Relaxed structures: amorphous Hf48Nb22La20Ti10 oxide

A learned potential made each cell by melting and quenching, and DFT then relaxed it at 0 K.

A cell of the glass, with its volume free (Hf16La7Nb7O66Ti3), relaxed in r2SCAN+rVV10:
99
Lattice="10.8799 0 0 0 10.8799 0 0 0 10.8799" pbc="T T T"
Hf 7.511 2.475 0.007
La 1.74 4.632 0.044
O 5.505 6.551 0.129
O 0.068 6.458 0.316
O 4.306 4.121 0.509
O 10.108 8.952 0.473
O 5.983 10.122 0.49
O 8.279 0.808 0.716
O 4.018 0.862 0.862
O 7.842 4.23 0.862
Nb 0.992 8.733 0.902
O 3.189 8.336 1.164
O 1.301 10.579 1.244
O 2.117 2.562 1.369
O 8.282 6.877 1.517
Hf 4.397 6.715 1.71
O 2.511 5.759 1.849
O 6.376 2.209 1.891
Hf 4.34 2.699 1.949
Hf 4.361 9.856 1.904
Nb 10.112 6.506 2.02
O 7.957 9.582 2.006
O 5.547 8.289 2.343
Ti 7.306 0.44 2.431
O 10.336 4.775 2.409
O 0.65 7.801 2.534
O 6.19 5.909 2.948
Hf 7.427 8.049 3.258
O 5.715 10.741 3.273
La 1.46 1.112 3.363
La 7.951 4.052 3.383
O 4.197 4.176 3.454
O 3.16 10.086 3.52
O 3.72 1.712 3.564
O 8.333 1.177 3.676
Hf 2.319 5.437 3.796
O 3.761 6.902 3.803
O 9.02 6.818 3.882
O 0.104 10.137 4.021
O 1.739 3.529 4.3
Ti 5.315 6.102 4.541
O 8.356 9.393 4.653
O 10.594 1.784 4.777
O 0.857 6.294 4.837
O 6.276 7.595 4.916
Nb 4.529 0.028 4.964
O 9.538 4.381 5.003
Nb 9.515 10.86 4.994
Hf 3.686 3.056 5.26
O 5.31 1.951 5.421
O 6.45 4.757 5.353
La 1.621 8.834 5.411
O 3.514 5.198 5.59
O 2.82 0.967 5.675
Hf 9.858 6.343 5.706
Hf 0.274 3.412 5.768
O 4.027 9.336 5.838
O 6.177 10.598 5.912
O 10.836 10.555 6.51
O 8.596 0.653 6.621
O 10.589 7.855 6.74
O 2.22 3.107 6.82
O 8.043 6.542 6.937
La 6.431 8.734 7.073
Nb 6.819 5.1 7.243
La 6.635 1.625 7.266
O 8.027 3.718 7.288
O 10.625 5.008 7.275
O 5.278 6.54 7.252
O 10.577 2.443 7.429
O 4.936 3.907 7.376
Ti 3.644 5.767 7.355
O 2.627 7.316 7.42
O 2.155 9.994 7.544
Hf 2.451 1.277 7.717
O 4.384 0.89 7.954
Hf 10.01 0.543 8.103
Nb 9.751 3.839 8.628
Nb 2.881 8.795 8.683
O 4.735 8.964 8.837
La 10.089 7.562 8.974
O 6.874 10.547 8.979
O 0.909 0.845 9.143
O 3.219 5.213 9.061
O 9.387 9.866 9.137
O 8.68 2.186 9.233
O 6.422 4.775 9.239
Hf 4.602 3.728 9.423
O 8.945 5.405 9.398
O 2.966 2.437 9.512
Hf 5.035 0.061 9.782
O 5.824 2.078 9.873
O 7.807 7.846 9.889
O 1.48 8.211 9.904
O 0.016 3.494 10.001
O 3.04 10.389 9.96
Hf 7.351 6.014 10.701
Hf 7.985 9.715 10.672
Hf 2.061 1.109 10.814

A cell of the glass, with its volume free (Hf16La6Nb8O67Ti3), relaxed in r2SCAN+rVV10:
100
Lattice="10.9908 0 0 0 10.9908 0 0 0 10.9908" pbc="T T T"
O 10.51 0.63 0.035
Ti 4.115 0.558 0.14
O 6.019 5.035 0.076
Hf 6.914 2.773 0.162
La 10.592 3.145 0.164
O 3.023 4.794 0.21
Hf 7.202 9.894 0.217
O 4.913 2.124 0.641
O 5.037 9.941 0.594
Nb 8.826 6.655 0.785
O 4.288 7.454 0.782
O 7.253 7.831 1.036
O 1.124 9.049 0.966
O 9.397 4.957 1.264
O 8.554 2.608 1.413
O 1.194 6.334 1.746
Hf 5.602 6.103 1.808
O 0.826 3.39 2.087
O 8.071 9.951 2.094
O 3.774 0.45 2.167
Hf 2.412 4.706 2.224
O 6.218 3.63 2.255
O 9.489 7.691 2.386
O 7.501 5.978 2.612
O 6.548 1.014 2.653
Nb 4.894 1.886 2.671
La 3.846 9.08 2.698
Hf 8.162 4.034 2.799
Hf 0.498 7.953 2.783
O 4.12 5.553 2.855
O 3.456 3.092 3.098
O 5.781 7.798 3.075
Nb 7.636 8.233 3.2
O 1.063 9.8 3.496
Hf 8.205 0.441 3.663
O 10.246 0.989 3.676
O 2.345 7.602 3.704
O 9.555 4.75 4.188
O 8.134 2.583 4.256
La 0.186 3.03 4.341
O 1.822 4.846 4.284
O 6.903 9.735 4.252
O 9.439 9.708 4.506
O 4.695 1.371 4.59
O 0.024 7.154 4.65
Nb 0.025 10.581 4.834
O 8.155 7.404 4.874
O 3.95 9.497 4.965
O 2.007 0.754 5.278
Hf 1.955 6.563 5.301
La 3.758 3.579 5.418
Hf 9.556 6.145 5.59
Nb 3.858 0.098 5.747
O 7.888 0.586 5.675
O 3.899 5.845 5.749
Ti 7.658 2.498 6.125
Hf 7.13 9.646 6.245
O 5.959 2.97 6.323
O 0.706 9.309 6.275
O 1.444 3.127 6.411
O 10.7 0.865 6.468
O 0.461 5.581 6.664
O 5.95 8.127 6.707
O 8.596 4.031 6.779
O 5.546 10.869 6.829
O 2.712 7.588 7.099
O 3.632 1.884 7.15
Hf 1.496 1.257 7.324
Hf 4.711 6.81 7.266
O 2.79 10.554 7.418
O 8.877 6.498 7.508
O 8.648 9.391 7.563
Nb 1.685 9.018 7.806
O 7.498 1.678 7.87
Hf 5.454 1.617 8.049
Nb 1.087 4.323 8.012
O 5.9 5.368 8.063
O 2.882 4.644 8.313
Hf 7.821 4.964 8.466
La 9.237 0.492 8.703
O 0.603 2.526 8.741
O 0.294 7.994 8.658
O 0.67 10.663 8.807
Hf 9.276 7.942 8.933
O 4.149 6.82 9.282
O 4.572 0.462 9.432
O 5.544 3.113 9.388
O 0.292 5.018 9.564
O 6.189 8.793 9.673
O 2.708 9.031 9.724
O 8.315 3.569 9.844
Hf 4.502 4.805 9.803
O 8.146 6.453 9.889
O 8.846 9.558 10.122
Ti 4.549 8.482 10.258
La 1.636 6.855 10.544
O 7.254 0.842 10.588
Nb 0.943 10.525 10.748
O 10.249 7.386 10.854
O 2.251 0.783 10.987

A cell of the glass, with its volume free (Hf16La7Nb7O68Ti4), relaxed in r2SCAN+rVV10:
102
Lattice="11.0386 0 0 0 11.0386 0 0 0 11.0386" pbc="T T T"
O 3.94 3.259 0.035
O 7.154 3.426 0.099
Hf 6.211 9.287 0.071
Hf 4.09 6.756 0.552
O 4.385 10.136 0.828
O 0.194 1.116 0.921
O 5.846 1.476 0.885
La 1.476 9.923 0.854
O 5.512 5.438 1.021
O 8.62 6.393 1.293
O 7.712 9.377 1.271
Hf 5.578 3.439 1.432
O 3.009 1.373 1.467
O 2.735 5.406 1.503
Ti 2.418 3.516 1.59
O 9.676 2.894 1.71
O 2.918 7.948 1.724
Hf 9.424 8.524 1.702
Ti 9.655 4.84 1.785
O 0.389 7.967 1.805
O 5.47 7.977 1.893
O 0.274 5.279 2.087
O 10.224 10.229 2.342
Ti 1.509 6.707 2.387
Hf 10.196 1.147 2.766
O 3.932 3.387 2.782
Nb 4.431 9.34 2.785
O 1.439 2.876 2.906
O 2.746 10.301 2.906
O 6.48 4.083 3.076
O 8.073 1 3.245
La 7.047 6.414 3.171
Hf 2.91 1.365 3.546
O 8.974 4.852 3.522
O 5.726 10.46 3.463
O 8.891 7.93 3.574
O 0.862 0.654 4.042
O 5.015 1.769 4.109
O 1.469 6.924 4.16
O 10.027 2.321 4.396
O 4.054 8.398 4.437
Nb 6.716 0.871 4.463
O 3.959 5.445 4.549
Hf 5.185 3.838 4.599
La 1.655 9.37 4.934
O 6.851 7.787 5.128
O 3.25 0.168 5.235
Nb 8.651 8.911 5.209
O 7.205 2.747 5.284
Hf 9.03 3.813 5.269
O 2.492 2.618 5.368
O 10.391 9.339 5.363
O 6.267 5.438 5.513
O 7.64 10.51 5.469
La 1.885 5.053 5.557
Hf 0.535 1.821 5.683
Hf 4.753 6.983 5.692
O 11.021 3.757 6.129
O 9.065 5.614 6.241
O 10.033 0.841 6.533
O 5.774 0.93 6.506
O 4.846 3.29 6.543
Hf 3.762 1.488 6.708
O 3.089 6.685 6.79
Hf 7.401 6.47 7.014
O 8.461 8.401 7.056
O 1.549 0.654 7.183
O 1.873 8.894 7.254
Hf 6.678 2.793 7.442
O 8.748 3.037 7.368
O 5.682 7.571 7.403
La 6.323 9.946 7.697
O 3.956 10.723 7.993
O 6.869 4.781 8.108
O 1.52 5.042 8.187
O 7.647 0.951 8.316
Nb 9.535 1.11 8.254
La 10.194 4.86 8.297
Nb 2.2 10.379 8.419
O 3.147 2.438 8.47
Hf 2.011 7.158 8.482
O 11.033 7.292 8.475
O 10.144 10.334 8.662
O 8.572 6.667 8.831
O 10.826 2.383 8.973
Nb 9.486 8.501 9.039
O 5.775 2.378 9.224
Hf 2.682 3.982 9.528
O 7.69 9.092 9.535
O 2.17 8.773 9.753
O 3.202 6.03 9.869
O 5.857 10.972 9.989
O 2.303 0.286 10.114
La 7.186 5.631 10.344
O 8.921 1.491 10.396
Ti 6.985 1.662 10.366
O 5.515 7.573 10.363
O 9.773 4.386 10.748
Hf 4.103 0.998 10.844
O 10.075 8.604 10.76
O 1.327 3.435 10.92
Nb 10.491 2.548 10.955

A cell of the glass, with its volume free (Hf16La7Nb7O66Ti3), relaxed in r2SCAN+rVV10:
99
Lattice="10.9179 0 0 0 10.9179 0 0 0 10.9179" pbc="T T T"
O 0.654 3.872 0.052
O 2.675 8.342 0.413
Nb 7.604 9.485 0.417
La 7.918 2.302 0.847
O 5.839 4.792 0.779
Hf 1.624 10.162 0.893
O 3.207 3.078 0.997
O 1.076 6.385 0.988
O 8.391 4.543 1.115
Hf 1.212 2.319 1.163
Hf 10.31 4.995 1.164
O 10.904 8.83 1.239
O 6.633 8.181 1.392
Hf 7.31 6.182 1.489
O 3.372 0.045 1.585
O 8.725 10.113 1.649
O 5.516 2.085 1.69
O 10.098 2.722 1.728
O 0.415 0.524 1.757
O 3.659 5.559 1.818
O 9.232 6.886 2.035
Nb 4.597 3.871 2.252
Hf 2.58 7.208 2.255
Ti 9.715 8.677 2.79
O 1.915 9.132 2.876
O 0.067 4.853 3.033
O 8.147 1.297 3.235
O 1.223 2.456 3.222
O 4.246 8.035 3.152
O 6.556 6.232 3.303
O 5.723 10.232 3.347
Hf 10.254 1.361 3.355
Hf 3.615 10.178 3.418
O 6.08 3.483 3.605
Hf 6.144 1.371 3.675
O 3.489 3.563 3.687
Hf 6.179 8.174 3.826
O 8.141 8.662 3.773
O 10.313 10.247 3.879
O 2.116 6.436 4.04
O 10.774 7.86 4.183
O 4.159 1.091 4.391
Nb 10.621 5.945 4.433
O 1.876 0.293 4.485
Ti 2.493 2.113 4.476
O 8.899 5.594 4.896
Hf 1.019 9.496 5.23
O 10.085 1.783 5.275
O 3.353 9.141 5.27
Hf 3.283 7.113 5.446
La 8.395 10.506 5.418
La 6.825 4.62 5.472
O 6.535 1.063 5.596
O 5.407 6.802 5.555
O 6.368 9.089 5.762
O 0.455 5.092 5.91
O 2.037 2.807 6.098
O 1.489 7.698 6.319
O 4.775 3.63 6.402
O 10.385 9.688 6.504
La 4.692 10.839 6.695
O 3.027 5.708 6.918
Ti 6.25 7.71 7.034
O 8.036 3.018 7.146
La 10.516 3.015 7.122
O 2.032 10.312 7.076
Nb 3.259 3.771 7.358
Hf 0.846 6.221 7.576
O 8.001 8.132 7.634
O 8.31 0.043 7.789
O 9.655 5.404 7.843
O 6.785 5.896 7.836
O 4.833 8.447 7.863
O 3.038 1.789 8.225
O 0.081 0.831 8.282
O 1.437 4.386 8.345
O 5.74 0.978 8.426
Nb 7.48 1.779 8.418
O 10.462 7.755 8.42
Hf 9.923 9.919 8.405
Nb 1.881 0.352 8.64
Nb 8.695 6.695 8.763
O 4.191 4.019 9.077
O 1.882 7.059 9.206
O 3.478 10.223 9.441
Hf 3.532 8.171 9.477
Hf 5.939 5.04 9.635
O 8.826 1.717 9.711
O 6.646 3.12 9.709
O 0.749 9.716 9.766
O 4.566 6.577 9.933
O 8.9 8.87 10.024
O 7.413 6.411 10.228
O 9.952 6.203 10.335
La 4.482 1.325 10.542
La 2.608 5.02 10.517
Hf 0.283 7.756 10.507
O 1.873 1.06 10.612
O 6.627 0.045 10.887

A cell of the glass, with its volume free (Hf16La6Nb8O67Ti3), relaxed in r2SCAN+rVV10:
100
Lattice="10.8741 0 0 0 10.8741 0 0 0 10.8741" pbc="T T T"
O 6.609 0.633 0.122
O 2.13 0.228 0.183
Hf 6.438 9.353 0.215
La 10.299 4.301 0.444
Hf 6.498 6.121 0.36
O 4.375 5.763 0.5
O 2.602 3.681 0.764
Nb 2.769 9.598 1.172
Ti 2.443 5.587 1.262
O 8.26 5.553 1.338
O 4.638 9.988 1.26
O 10.273 0.271 1.481
Hf 8.28 1.043 1.467
O 10.24 7.898 1.526
Nb 4.38 3.483 1.634
O 6.146 4.296 1.552
O 6.123 7.66 1.574
O 9.04 2.981 2.045
O 7.292 10.076 2.006
O 0.786 5.68 2.12
O 2.631 7.454 2.092
O 1.288 9.488 2.4
O 6.829 1.788 2.699
O 4.204 1.95 2.656
O 3.571 4.797 2.726
Nb 7.748 4.159 2.78
Hf 5.511 0.201 2.921
Ti 0.875 7.574 2.864
La 8.095 7.905 2.983
O 1.64 2.73 3.328
Ti 10.61 10.614 3.315
O 9.03 0.526 3.609
La 4.657 6.804 3.603
O 3.465 10.741 3.605
O 6.894 6.024 3.701
O 9.255 4.94 3.83
O 5.574 9.062 3.883
O 10.334 8.888 4.037
Nb 2.622 1.535 4.262
O 7.084 3.722 4.493
O 1.089 6.79 4.485
O 0.786 0.53 4.589
La 0.487 4.354 4.726
O 5.766 0.41 4.925
O 3.253 8.423 5.157
O 3.869 2.487 5.318
O 8.491 7.454 5.266
La 7.667 1.602 5.363
O 3.796 5.76 5.376
Hf 7.938 5.439 5.499
Nb 4.618 9.681 5.475
O 1.637 2.218 6.074
Hf 9.917 8.577 6.112
Hf 2.437 6.805 6.185
O 9.8 2.288 6.413
O 9.747 5.34 6.405
O 9.057 10.44 6.365
O 3.451 0.103 6.465
Nb 0.262 0.93 6.734
O 0.631 9.956 6.745
O 1.477 5.09 6.827
O 6.531 6.179 6.796
O 5.573 8.808 6.786
O 7.735 3.782 6.961
Nb 3.407 2.025 7.197
O 0.397 7.512 7.154
O 5.169 2.681 7.581
O 7.337 1.153 7.927
Hf 10.846 5.689 7.942
O 3.068 7.605 7.934
O 8.583 8.335 7.916
Hf 6.117 4.517 8.025
Hf 6.644 7.693 8.199
O 1.461 1.041 8.309
Hf 8.368 10.346 8.338
O 9.926 0.874 8.463
Hf 8.762 2.705 8.461
O 2.704 3.218 8.467
O 4.389 5.29 8.518
La 2.328 9.717 8.461
O 3.932 0.859 8.945
O 10.057 4.106 8.987
O 6.547 9.748 9.033
O 7.046 5.894 9.276
Hf 5.833 1.529 9.39
O 6.973 3.248 9.441
Hf 3.619 6.645 9.634
O 10.243 6.654 9.76
O 5.408 7.726 9.901
O 0.315 9.431 9.894
Hf 2.616 2.195 10.142
O 8.887 10.115 10.335
Hf 10.717 0.596 10.412
O 1.881 5.887 10.419
O 9.022 1.918 10.539
O 0.691 2.392 10.631
Nb 9.827 8.227 10.599
O 2.882 8.538 10.566
O 4.607 2.584 10.748
O 7.914 7.886 10.782

A cell of the glass, with its volume free (Hf16La7Nb7O68Ti4), relaxed in r2SCAN+rVV10:
102
Lattice="11.0198 0 0 0 11.0198 0 0 0 11.0198" pbc="T T T"
Nb 10.838 10.7 0.192
Hf 2.697 4.933 0.33
O 7.489 7.835 0.387
O 7.47 10.435 0.486
O 1.166 0.946 0.842
O 9.602 1.085 0.864
O 4.531 3.541 0.962
O 7.476 2.912 1.165
Ti 6.192 4.141 1.186
O 8.749 5.466 1.223
O 5.101 8.861 1.238
O 5.788 0.973 1.418
O 2.453 8.502 1.36
O 1.803 3.553 1.472
O 10.667 9.411 1.451
Hf 10.985 2.539 1.684
Hf 7.866 1.094 1.973
O 3.252 5.836 2.108
Hf 6.99 8.796 2.118
La 3.459 1.503 2.176
Hf 3.984 7.63 2.412
O 0.345 6.886 2.698
O 6.309 5.118 2.801
Hf 1.06 8.74 2.792
O 10.33 4.074 2.868
Hf 9.635 6.032 2.871
O 8.463 7.723 3.104
O 9.934 1.309 3.243
O 7.361 10.482 3.178
O 2.015 10.618 3.346
O 1.242 2.087 3.391
O 5.81 7.732 3.442
O 7.362 1.959 3.774
La 1.949 4.545 3.769
O 3.8 2.936 3.971
O 2.925 8.303 3.96
O 10.793 9.761 4.146
Nb 0.391 0.612 4.323
O 4.654 0.43 4.408
Nb 6.086 5.976 4.453
O 4.332 5.907 4.827
Hf 6.611 0.535 4.948
La 9.125 3.096 4.89
O 9.316 5.856 4.925
Hf 3.243 10.09 4.995
O 1.138 6.533 5.158
La 9.104 8.52 5.343
O 0.206 4.017 5.46
O 6.999 4.675 5.489
O 2.334 0.898 5.568
Nb 3.715 2.244 5.75
O 7.084 9.753 5.657
O 10.478 1.043 5.874
O 2.806 3.962 5.993
Ti 10.973 5.632 6.096
O 6.894 7.159 6.086
O 4.566 9.109 6.176
O 1.829 9.285 6.182
O 5.588 1.988 6.334
O 7.946 1.197 6.486
La 2.982 7.113 6.532
Hf 7.959 5.646 7.127
O 10.423 9.576 7.078
O 8.795 3.79 7.186
O 9.754 6.706 7.255
Hf 6.218 8.757 7.259
O 1.168 5.61 7.641
Hf 9.452 0.238 7.68
O 3.278 2.336 7.683
Hf 7.066 2.556 7.808
Ti 2.367 4.001 7.875
O 3.931 5.273 7.927
O 7.966 9.667 7.943
Nb 1.21 9.846 7.921
O 0.678 3.161 8.204
O 6.488 4.505 8.173
O 0.38 0.558 8.344
O 4.724 7.651 8.313
O 2.921 10.509 8.287
O 1.549 8.02 8.558
O 7.135 6.958 8.711
O 8.831 1.917 8.829
Ti 10.118 3.301 9.08
Nb 5.246 5.939 9.066
Hf 0.106 6.658 9.126
O 9.569 5.115 9.343
O 6.163 1.611 9.397
O 5.95 9.703 9.503
La 2.184 1.465 9.581
O 2.792 3.782 9.709
O 9.554 10.467 9.758
O 9.571 7.704 9.924
Hf 8.048 9.158 9.92
O 1.197 9.961 10.127
La 3.434 8.836 10.225
O 4.097 6.348 10.516
O 1.166 6.006 10.625
Hf 8.247 6.152 10.554
Nb 5.754 0.293 10.654
O 10.771 3.049 10.696
O 6.426 5.204 10.656
O 3.892 0.219 10.831
